Relaxed point defects in Mg3CdS4 (P-43m)

Each is one defect in a periodic cell, named by the atoms that it adds and removes. Nearby atoms may have rearranged, and its site needn't be the most stable one. Unless it was free, the lattice is the bulk crystal's, which may come from another functional.

Pt in place of one Mg atom (Cd6Mg17PtS24, charge +3, atomic moments summing to 0.7 μB), relaxed in HSE06:
48
Lattice="-5.7138 -5.7138 5.7138 -5.7138 5.7138 5.7138 -5.7138 0 -11.4276" pbc="T T T"
S -7.168 -1.457 -9.902
S -9.979 -1.448 -7.146
S -7.337 1.319 -6.982
Mg -8.459 -2.712 -5.817
Cd -5.583 -0.064 -5.642
Mg -8.652 2.939 -5.649
S -9.777 -4.33 -4.317
S -7.133 -1.495 -4.198
S -9.976 1.485 -4.204
Mg -8.22 0.322 -3.129
S -10.369 -2.957 -2.943
Pt -12.486 -2.862 -2.85
Mg -5.612 -2.802 -2.758
Mg -2.853 -0.007 -2.807
Mg -11.404 2.893 -2.832
S -7.141 -4.215 -1.471
S -12.869 1.489 -1.473
S -15.66 -1.405 -1.441
S -4.203 -1.42 -1.39
S -7.127 1.512 -1.408
S -9.936 4.228 -1.44
Cd -0.192 -0.074 -0.099
Mg -8.524 2.89 0.043
Cd -5.649 0.038 0.051
Mg -8.225 -3.151 0.347
Cd -11.7 0.339 0.357
S -9.974 -4.235 1.523
S -12.866 -1.501 1.497
S -7.157 -1.39 1.504
S -9.905 1.518 1.516
S -4.219 1.538 1.524
S -7.178 4.307 1.484
Mg -2.923 -0.038 2.826
Mg -11.365 -2.81 2.936
Mg -5.712 -2.801 2.889
Mg -8.54 0.041 2.915
Mg -5.723 2.92 2.864
Mg -14.157 -0.112 3.013
S -7.195 -4.19 4.234
S -9.947 -1.403 4.256
S -7.176 1.544 4.259
Cd -5.658 0.123 5.631
Mg -8.633 -2.861 5.663
Cd -11.375 0.005 5.762
Mg -8.559 2.875 5.759
S -7.328 -1.284 7.052
S -9.994 1.547 7.202
Mg -8.654 0.119 8.602

Pt in place of one Mg atom (Cd6Mg17PtS24, charge +2, atomic moments summing to 1.5 μB), relaxed in HSE06:
48
Lattice="-5.7138 -5.7138 5.7138 -5.7138 5.7138 5.7138 -5.7138 0 -11.4276" pbc="T T T"
S -7.158 -1.439 -9.936
S -9.905 -1.424 -7.23
S -7.123 1.669 -7.193
Mg -8.481 -2.765 -5.813
Cd -5.628 0.009 -5.674
Mg -8.656 2.952 -5.613
S -7.143 -1.46 -4.278
S -10.015 -4.048 -4.233
S -12.836 -1.654 -4.233
S -9.972 1.419 -4.238
Pt -11.426 -2.844 -2.856
Mg -8.546 -0.034 -2.905
Mg -2.855 -0.017 -2.857
Mg -11.426 2.847 -2.858
Mg -14.305 -0.034 -2.808
Mg -5.759 2.861 -2.815
S -7.137 -4.223 -1.467
S -10.015 -1.654 -1.479
S -4.221 -1.473 -1.456
S -12.878 1.42 -1.476
S -7.231 1.424 -1.478
S -9.979 4.274 -1.493
Cd -5.72 -0.016 -0.022
Cd -0.081 0.01 -0.042
Mg -8.574 2.86 -0.022
Mg -8.482 -2.964 0.096
Cd -11.465 0 0.063
S -9.939 1.437 1.435
S -9.979 -4.223 1.516
S -7.168 -1.469 1.467
S -12.944 -1.423 1.518
S -4.287 1.491 1.469
S -7.201 4.242 1.455
Mg -5.665 -2.852 2.816
Mg -2.857 0.058 2.778
Mg -11.369 2.856 2.848
Mg -8.569 -0.022 2.857
Mg -14.279 0.058 2.936
Mg -5.77 2.855 2.866
S -7.16 -4.223 4.198
S -9.968 -1.47 4.247
S -7.199 1.435 4.281
S -4.281 4.252 4.277
Mg -8.655 -2.964 5.62
Cd -5.669 -0.001 5.65
Cd -11.415 -0.015 5.735
Mg -8.564 2.859 5.737
S -9.906 1.424 7.194

Pt in place of one Mg atom (Cd6Mg17PtS24, charge +1, atomic moments summing to 2.2 μB), loosely relaxed in HSE06:
48
Lattice="-5.7138 -5.7138 5.7138 -5.7138 5.7138 5.7138 -5.7138 0 -11.4276" pbc="T T T"
S -7.111 1.517 -7.224
Mg -8.575 -2.816 -5.723
Cd -11.387 0.021 -5.749
Cd -5.665 -0.02 -5.689
Mg -8.562 2.898 -5.704
S -7.183 -1.466 -4.252
S -9.942 1.477 -4.261
S -10.028 -4.196 -4.201
S -12.82 -1.509 -4.2
S -12.889 4.233 -4.244
Pt -11.426 -2.852 -2.856
Mg -8.567 0.007 -2.891
Mg -2.855 0.006 -2.857
Mg -11.426 2.846 -2.858
Mg -14.283 0.007 -2.823
Mg -5.722 2.861 -2.827
S -7.179 -4.237 -1.474
S -15.668 -1.468 -1.463
S -10.029 -1.51 -1.513
S -4.233 -1.469 -1.472
S -12.91 1.478 -1.452
S -7.204 1.451 -1.473
S -9.962 4.23 -1.471
Mg -8.568 -2.893 0.006
Cd -11.462 0.023 0.033
Cd -5.71 -0.006 -0.007
Cd -0.043 -0.02 -0.027
Mg -8.564 2.849 0.006
S -7.195 -1.477 1.448
S -9.971 -4.228 1.482
S -12.912 -1.453 1.494
S -9.953 1.455 1.466
S -4.245 1.477 1.475
S -7.189 4.247 1.472
Mg -5.702 -2.853 2.828
Mg -2.846 0.004 2.809
Mg -14.291 0.004 2.905
Mg -8.569 -0.019 2.857
Mg -11.412 2.858 2.858
Mg -5.727 2.857 2.857
S -7.168 -4.229 4.233
S -4.224 -1.455 4.22
S -7.185 1.454 4.249
S -9.941 -1.479 4.265
Mg -8.569 -2.893 5.709
Cd -11.425 -0.006 5.72
Mg -8.573 2.848 5.71
S -9.934 1.45 7.189

Pt in place of one Mg atom (Cd6Mg17PtS24, atomic moments summing to 1.5 μB), relaxed in HSE06:
48
Lattice="-5.7138 -5.7138 5.7138 -5.7138 5.7138 5.7138 -5.7138 0 -11.4276" pbc="T T T"
S -7.175 -1.415 -9.944
S -7.279 1.556 -7.128
Mg -8.497 -2.795 -5.777
Cd -11.416 -5.646 -5.696
Cd -11.438 -0.06 -5.668
Cd -5.725 0.072 -5.738
Mg -8.638 2.92 -5.65
S -9.854 -4.168 -4.305
S -7.145 -1.446 -4.259
S -9.989 1.465 -4.227
S -12.828 -1.575 -4.144
Pt -11.422 -3.107 -2.863
Mg -8.604 -0.042 -2.886
Mg -2.855 0.008 -2.856
Mg -11.425 2.887 -2.857
Mg -14.248 -0.041 -2.826
Mg -5.725 2.854 -2.838
S -10.023 -1.579 -1.57
S -7.146 -4.23 -1.457
S -4.229 -1.474 -1.468
S -12.862 1.466 -1.487
S -7.225 1.45 -1.488
S -9.962 4.299 -1.482
Mg -8.587 -2.865 -0.027
Cd -11.412 -0.061 -0.049
Cd -5.73 -0.004 -0.02
Mg -8.589 2.867 -0.017
S -9.957 1.439 1.438
S -9.956 -4.223 1.478
S -12.894 -1.45 1.491
S -7.195 -1.481 1.452
S -4.277 1.484 1.459
S -7.194 4.241 1.468
Mg -5.7 -2.857 2.84
Mg -11.402 2.853 2.837
Mg -8.57 -0.009 2.858
Mg -14.259 0.05 2.863
Mg -2.875 0.053 2.854
Mg -5.738 2.852 2.878
S -7.183 -4.221 4.237
S -4.24 -1.451 4.223
S -9.943 -1.483 4.263
S -7.183 1.44 4.277
S -4.278 4.264 4.258
Mg -8.551 -2.863 5.745
Cd -11.405 -0.003 5.735
Mg -8.549 2.867 5.734
S -9.914 1.452 7.206

Pt in place of one Mg atom (Cd6Mg17PtS24, charge -1, atomic moments summing to 0.8 μB), relaxed in HSE06:
48
Lattice="-5.7138 -5.7138 5.7138 -5.7138 5.7138 5.7138 -5.7138 0 -11.4276" pbc="T T T"
S -7.37 1.53 -7.058
Mg -8.501 -2.763 -5.784
Cd -5.735 0.111 -5.738
Cd -11.388 -0.099 -5.641
Mg -8.65 2.977 -5.614
S -9.872 -4.175 -4.38
S -12.797 -1.62 -4.162
S -7.145 -1.421 -4.242
S -9.961 1.471 -4.2
Pt -11.745 -3.581 -3.127
Mg -5.711 -2.837 -2.854
Mg -2.867 0.01 -2.866
Mg -14.191 -0.086 -2.824
Mg -8.584 -0.019 -2.799
Mg -11.422 2.865 -2.84
S -9.905 -1.472 -1.451
S -4.224 -1.471 -1.45
S -12.854 1.463 -1.459
S -7.176 1.522 -1.475
S -9.97 4.314 -1.475
S -7.153 -4.216 -1.428
Mg -8.568 -2.786 0.003
Cd -11.338 -0.046 -0.03
Cd -5.735 0.012 -0.016
Mg -8.588 2.889 -0.007
S -4.277 1.503 1.431
S -9.947 -4.202 1.484
S -7.131 -1.47 1.504
S -12.899 -1.386 1.52
S -9.935 1.499 1.498
S -7.183 4.245 1.481
Mg -2.782 0.112 2.782
Mg -5.643 -2.865 2.862
Mg -11.422 -2.807 2.86
Mg -8.538 0.009 2.863
Mg -14.308 0.116 2.862
Mg -5.708 2.851 2.889
S -7.191 -4.221 4.195
S -4.192 -1.414 4.18
S -9.918 -1.463 4.259
S -7.141 1.428 4.287
Mg -8.51 -2.856 5.746
Cd -11.401 -0.007 5.73
Mg -8.551 2.822 5.721
Cd -5.763 -5.628 5.759
S -9.892 1.416 7.214
S -7.181 4.224 7.176
S -10.002 -1.429 9.975

Pt in place of one Mg atom (Cd6Mg17PtS24, charge -2), loosely relaxed in HSE06:
48
Lattice="-5.7138 -5.7138 5.7138 -5.7138 5.7138 5.7138 -5.7138 0 -11.4276" pbc="T T T"
Mg -8.56 -0.005 -8.532
S -7.208 1.45 -7.22
Cd -5.832 0.011 -5.768
Mg -8.476 2.895 -5.82
Mg -8.674 -2.861 -5.601
Cd -11.288 -0.056 -5.511
S -9.915 1.683 -4.271
S -9.964 -4.268 -4.179
S -7.206 -1.477 -4.197
S -4.261 1.371 -4.221
Pt -11.4 -1.573 -2.981
Mg -8.79 -0.045 -2.953
Mg -2.859 -0.104 -2.873
Mg -5.742 2.81 -2.892
Mg -14.077 -0.044 -2.797
Mg -11.434 2.927 -2.837
S -4.253 -1.533 -1.453
S -7.238 1.424 -1.533
S -12.906 1.611 -1.41
S -9.941 4.246 -1.418
S -9.838 -1.429 -1.313
Cd -11.459 0.013 -0.064
Mg -8.581 -2.979 0.022
Cd -5.806 -0.059 -0.049
Mg -8.57 2.802 -0.009
Cd -17.031 0.001 0.063
S -1.487 -1.467 1.448
S -4.294 1.373 1.429
S -12.87 -1.463 1.469
S -7.202 -1.544 1.488
S -9.948 1.456 1.508
S -7.15 4.178 1.454
Mg -14.312 -0.009 2.827
Mg -5.694 -2.902 2.882
Mg -8.536 -0.021 2.892
Mg -11.46 2.824 2.864
Mg -5.673 2.809 2.868
S -7.162 -4.365 4.197
S -9.959 -1.544 4.209
S -4.259 -1.489 4.248
S -12.863 1.39 4.278
S -7.116 1.426 4.277
Mg -8.596 -3.027 5.638
Mg -8.536 2.797 5.722
Cd -11.336 -0.048 5.753
S -7.401 -1.447 6.954
S -9.903 1.437 7.234
S -9.937 -1.456 9.903

Pt in place of one Mg atom (Cd6Mg17PtS24, charge +4), relaxed in HSE06:
48
Lattice="-5.7138 -5.7138 5.7138 -5.7138 5.7138 5.7138 -5.7138 0 -11.4276" pbc="T T T"
S -7.2 -1.456 -9.878
S -9.978 -1.439 -7.123
S -7.353 1.452 -7.105
Mg -8.362 -2.693 -5.911
Cd -5.549 -0.066 -5.622
Mg -8.692 3.012 -5.633
S -9.644 -4.411 -4.415
S -7.143 -1.466 -4.226
S -9.966 1.478 -4.236
Mg -8.205 0.354 -3.128
S -10.097 -3.041 -3.047
Mg -11.394 2.89 -2.866
Pt -12.165 -2.838 -2.833
Mg -5.619 -2.787 -2.759
Mg -2.885 0.002 -2.799
S -7.161 -4.192 -1.473
S -12.813 1.447 -1.504
S -9.957 4.244 -1.464
S -4.227 -1.41 -1.38
S -7.147 1.535 -1.4
Cd -0.282 -0.113 -0.132
Cd -5.702 0.028 0.047
Mg -8.551 2.901 0.047
Mg -8.214 -3.148 0.378
Cd -11.662 0.329 0.362
S -9.993 -4.215 1.521
S -12.827 -1.524 1.48
S -7.169 -1.389 1.535
S -9.908 1.535 1.535
S -4.307 1.532 1.525
S -7.219 4.321 1.492
Mg -2.995 -0.034 2.773
Mg -5.722 -2.794 2.905
Mg -8.565 0.037 2.925
Mg -5.788 2.915 2.871
Mg -11.356 -2.81 2.97
Mg -14.069 -0.179 3.045
S -7.224 -4.171 4.241
S -9.956 -1.389 4.296
S -7.224 1.531 4.303
Cd -5.662 0.147 5.61
Mg -8.708 -2.92 5.666
Cd -11.403 0.012 5.786
Mg -8.606 2.884 5.781
S -7.359 -1.404 7.18
S -10.008 1.537 7.229
Mg -8.712 0.137 8.673
S -10.014 -1.403 9.997
